Relaxed surfaces of Co3Pt (P63/mmc)

Miller indices refer to the conventional cell with roughly a = 5.2 Å, c = 4.1 Å. A slab's termination, or an adsorbate's site, needn't be the most stable one. Unless it was free, the lattice is the bulk crystal's, which may come from another functional.

A (0001) slab (18 Co and 6 Pt atoms, net moment 37 μB), relaxed in r2SCAN:
24
Lattice="5.1938 0 0 -2.5969 4.4979 0 0 0 24.491" pbc="T T F"
Pt 2.597 1.499 7.047
Co 0 1.457 7.176
Co -1.335 3.769 7.176
Co 1.335 3.769 7.176
Co 1.231 0.711 9.126
Co 3.963 0.711 9.126
Co 2.597 3.076 9.126
Pt 0 2.999 9.2
Co 0 1.403 11.222
Pt 2.597 1.499 11.202
Co -1.382 3.797 11.222
Co 1.382 3.797 11.222
Co 1.215 0.701 13.269
Co 3.979 0.701 13.269
Pt 0 2.999 13.29
Co 2.597 3.095 13.269
Pt 2.597 1.499 15.291
Co 0 1.422 15.365
Co -1.366 3.787 15.365
Co 1.366 3.787 15.365
Co 1.262 0.728 17.315
Co 3.932 0.728 17.315
Co 2.597 3.041 17.315
Pt 0 2.999 17.444

A (10-10) slab (18 Co and 6 Pt atoms, net moment 37.3 μB), relaxed in r2SCAN:
24
Lattice="4.1084 0 0 0 5.1938 0 0 0 26.2145" pbc="T T F"
Pt 3.081 0 7.123
Co 3.081 2.597 7.268
Co 1.027 1.39 7.894
Co 1.027 3.803 7.894
Co 3.081 1.382 9.309
Co 3.081 3.811 9.309
Co 1.027 2.597 10.028
Pt 1.027 0 10.11
Pt 3.081 2.597 11.606
Co 3.081 0 11.697
Co 1.027 1.222 12.403
Co 1.027 3.972 12.403
Co 3.081 1.222 13.811
Co 3.081 3.972 13.811
Co 1.027 0 14.518
Pt 1.027 2.597 14.609
Pt 3.081 0 16.105
Co 3.081 2.597 16.187
Co 1.027 1.382 16.905
Co 1.027 3.811 16.905
Co 3.081 1.39 18.321
Co 3.081 3.803 18.321
Co 1.027 2.597 18.946
Pt 1.027 0 19.091

A (10-11) slab (24 Co and 8 Pt atoms, net moment 49.4 μB), relaxed in r2SCAN:
32
Lattice="5.1938 0 0 2.5969 6.0918 0 0 0 25.788" pbc="T T F"
Co 3.924 4.026 7.279
Co 6.463 4.026 7.279
Pt 2.597 6.031 8.075
Co 5.194 5.861 8.199
Pt 2.597 2.241 8.45
Co 5.194 2.437 8.565
Co 3.928 4.295 9.581
Co 6.46 4.295 9.581
Co 1.383 0.661 10.155
Co 3.811 0.661 10.155
Co 2.597 2.564 11.139
Pt 5.194 2.635 11.133
Pt 2.597 5.137 11.649
Co 5.194 5.186 11.558
Co 1.384 1.017 12.617
Co 3.81 1.017 12.617
Co 3.81 3.424 13.171
Co 6.578 3.424 13.171
Pt 5.194 5.395 14.139
Co 2.597 5.347 14.23
Co 2.597 1.877 14.649
Pt 5.194 1.806 14.655
Co 3.811 3.78 15.633
Co 6.576 3.78 15.633
Co 1.266 0.146 16.207
Co 3.928 0.146 16.207
Co 5.194 2.004 17.223
Pt 2.597 2.2 17.338
Co 2.597 4.672 17.589
Pt 5.194 4.501 17.713
Co 1.27 0.415 18.509
Co 3.924 0.415 18.509

A (20-21) slab (36 Co and 12 Pt atoms, net moment 74.9 μB), relaxed in r2SCAN:
48
Lattice="5.1938 0 0 2.5969 9.3674 0 0 0 24.5695" pbc="T T F"
Co 5.194 0.059 7.244
Pt 2.596 0.196 7.168
Co 4.021 4.836 7.306
Co 6.368 4.836 7.306
Co 1.249 2.367 7.528
Co 3.946 2.366 7.529
Pt 2.598 6.949 7.451
Co 5.195 6.975 7.605
Co 5.195 3.8 9.118
Pt 2.598 3.76 9.154
Co 3.979 8.422 9.173
Co 6.41 8.422 9.172
Co 3.97 5.965 9.432
Co 6.42 5.964 9.433
Pt 5.194 1.247 9.501
Co 2.598 1.183 9.555
Pt 2.597 7.383 11.122
Co 5.194 7.43 11.072
Co 1.379 2.677 11.174
Co 3.815 2.677 11.174
Co 1.375 0.192 11.427
Co 3.82 0.192 11.427
Co 2.597 4.817 11.538
Pt 5.193 4.873 11.466
Co 2.597 1.675 13.031
Pt 5.194 1.619 13.103
Co 3.819 6.299 13.143
Co 6.568 6.299 13.143
Co 1.379 3.815 13.395
Co 3.815 3.814 13.396
Pt 5.194 8.476 13.448
Co 2.597 8.429 13.497
Co 2.596 5.309 15.014
Co 1.224 0.527 15.137
Co 3.968 0.528 15.137
Pt 5.193 5.245 15.069
Pt 2.596 2.732 15.415
Co 3.812 7.437 15.397
Co 6.575 7.437 15.397
Co 5.193 2.692 15.452
Co 1.248 4.126 17.041
Co 3.945 4.125 17.041
Co 2.596 8.884 16.965
Pt 5.193 8.91 17.119
Co 1.173 1.656 17.264
Co 4.019 1.656 17.263
Co 5.194 6.433 17.325
Pt 2.598 6.296 17.401
